Relaxed structures: P63/mmc C(0001) on C2/m In2Ge2O7(010)

6 cells of C(0001) on 1 of In2Ge2O7(010), with [1-210] along [001]; the film is strained by +3.3% and −0.3% in the plane and +0.4% along its normal. The learned potential PET-MAD placed the film on the substrate, for up to three pairs of terminations. DFT then relaxed up to 6 Å on each side of the interface, with the rest of the substrate held and the rest of the film rigid, and the same atoms of each slab alone.

The interface (48 C, 10 Ge, 10 In and 35 O atoms), relaxed in r2SCAN+rVV10:
103
Lattice="4.9385 0 0 -1.428 6.5385 0 0 0 48" pbc="T T F"
O 0.713 1.854 6.903
O 2.793 4.686 6.899
In -0.715 3.272 7.114
O 2.47 0.001 7.983
Ge 1.623 1.478 8.368
Ge 1.888 5.064 8.367
O 2.998 2.545 8.664
O 0.512 3.999 8.665
O 2.844 5.066 9.85
O 0.666 1.473 9.85
In -0.714 3.271 10.265
In 4.938 0.001 11.208
O 3.551 1.701 11.492
O -0.042 4.838 11.494
O 1.216 0.591 12.928
Ge 2.546 1.733 12.928
O 1.755 3.269 12.928
Ge 0.964 4.805 12.928
O 2.294 5.948 12.928
O 3.518 1.696 14.392
O -0.007 4.842 14.392
In 0 0 14.632
In -0.714 3.269 15.627
O 0.707 1.573 15.868
O 2.804 4.966 15.868
O 2.469 0 17.332
Ge 1.678 1.536 17.332
O 3.009 2.679 17.332
O 0.502 3.86 17.332
Ge 1.832 5.003 17.332
O 0.707 1.573 18.796
O 2.804 4.966 18.796
In -0.714 3.269 19.036
In 0 0 20.032
O 3.518 1.696 20.272
O -0.007 4.842 20.272
O 1.216 0.591 21.736
Ge 2.546 1.733 21.736
O 1.755 3.269 21.736
Ge 0.964 4.805 21.736
O 2.294 5.948 21.736
O 3.551 1.701 23.171
O -0.034 4.832 23.174
In 3.51 6.531 23.449
In -0.707 3.263 24.403
O 0.71 1.461 24.779
O 2.815 5.048 24.779
O 3.021 2.525 26.009
O 0.497 3.988 26.018
Ge 1.645 1.45 26.271
Ge 1.89 5.041 26.279
O 1.07 6.525 26.691
In -0.706 3.239 27.584
O 0.719 1.797 27.718
O 2.809 4.687 27.734
C 0.302 0.502 30.516
C 2.769 0.5 30.52
C 1.518 1.229 30.521
C 3.986 1.224 30.51
C 1.468 2.68 30.516
C 3.935 2.679 30.496
C 0.218 3.413 30.504
C 2.68 3.41 30.522
C 0.167 4.867 30.516
C 2.635 4.862 30.53
C -1.089 5.591 30.523
C 1.387 5.589 30.524
C 1.564 1.166 33.917
C 4.033 1.17 33.917
C 0.313 1.895 33.917
C 2.78 1.896 33.917
C 0.27 3.347 33.916
C 2.739 3.348 33.917
C 1.487 4.076 33.916
C 3.957 4.075 33.916
C -1.038 5.527 33.918
C 1.433 5.527 33.919
C 0.18 6.253 33.918
C 2.649 6.256 33.918
C 0.456 0.316 37.261
C 2.925 0.316 37.261
C 1.673 1.046 37.261
C 4.142 1.046 37.261
C 1.626 2.496 37.261
C 4.095 2.496 37.261
C 0.374 3.225 37.261
C 2.843 3.225 37.261
C 0.327 4.675 37.261
C 2.796 4.675 37.261
C -0.925 5.405 37.261
C 1.544 5.405 37.261
C 1.709 1.066 40.794
C 4.178 1.066 40.794
C 0.456 1.796 40.793
C 2.926 1.796 40.793
C 0.409 3.246 40.794
C 2.879 3.246 40.794
C -0.843 3.975 40.793
C 1.627 3.975 40.793
C -0.89 5.425 40.794
C 1.58 5.425 40.794
C 0.328 6.155 40.793
C 2.797 6.155 40.793

The slab of C2/m In2Ge2O7(010) alone (10 Ge, 10 In and 35 O atoms), relaxed in r2SCAN+rVV10:
55
Lattice="4.9385 0 0 -1.428 6.5385 0 0 0 34.56" pbc="T T F"
O 2.793 4.686 6.847
O 0.713 1.854 6.851
In -0.715 3.272 7.062
O 2.47 0.001 7.931
Ge 1.623 1.478 8.316
Ge 1.888 5.064 8.315
O 2.998 2.545 8.611
O 0.512 3.999 8.613
O 0.666 1.473 9.798
O 2.844 5.066 9.797
In -0.714 3.271 10.212
In 4.938 0.001 11.156
O 3.551 1.701 11.44
O -0.042 4.838 11.441
O 1.216 0.591 12.875
Ge 2.546 1.733 12.875
O 1.755 3.269 12.875
Ge 0.964 4.805 12.875
O 2.294 5.948 12.875
O 3.518 1.696 14.339
O -0.007 4.842 14.339
In 0 0 14.58
In -0.714 3.269 15.575
O 0.707 1.573 15.816
O 2.804 4.966 15.816
O 2.469 0 17.28
Ge 1.678 1.536 17.28
O 3.009 2.679 17.28
O 0.502 3.86 17.28
Ge 1.832 5.003 17.28
O 0.707 1.573 18.743
O 2.804 4.966 18.743
In -0.714 3.269 18.984
In 0 0 19.979
O 3.518 1.696 20.22
O -0.007 4.842 20.22
O 1.216 0.591 21.684
Ge 2.546 1.733 21.684
O 1.755 3.269 21.684
Ge 0.964 4.805 21.684
O 2.294 5.948 21.684
O 3.553 1.701 23.117
O -0.042 4.836 23.117
In -1.428 6.537 23.405
In -0.714 3.268 24.344
O 0.682 1.468 24.754
O 2.83 5.067 24.754
O 3.011 2.533 25.946
O 0.503 3.999 25.945
Ge 1.628 1.472 26.242
Ge 1.884 5.062 26.242
O 1.04 6.535 26.642
In -0.713 3.267 27.499
O 0.72 1.851 27.706
O 2.792 4.683 27.706
